Relaxed crystal structures

Tc2Al (I4/mmm), relaxed in r2SCAN:
{"group": "I4/mmm", "cell": {"a": 2.969, "c": 9.469}, "sites": [["Al", "2a", 0, 0, 0], ["Tc", "4e", 0, 0, 0.3304]]}

NbSi2 (I4/mmm), relaxed in r2SCAN:
{"group": "I4/mmm", "cell": {"a": 3.272, "c": 8.211}, "sites": [["Nb", "2a", 0, 0, 0], ["Si", "4e", 0, 0, 0.3313]]}

Nb2Tc (I4/mmm), relaxed in r2SCAN:
{"group": "I4/mmm", "cell": {"a": 3.2, "c": 9.784}, "sites": [["Tc", "2a", 0, 0, 0], ["Nb", "4e", 0, 0, 0.3397]]}

TcSi2 (I4/mmm), relaxed in r2SCAN:
{"group": "I4/mmm", "cell": {"a": 3.159, "c": 7.755}, "sites": [["Tc", "2a", 0, 0, 0], ["Si", "4e", 0, 0, 0.3323]]}
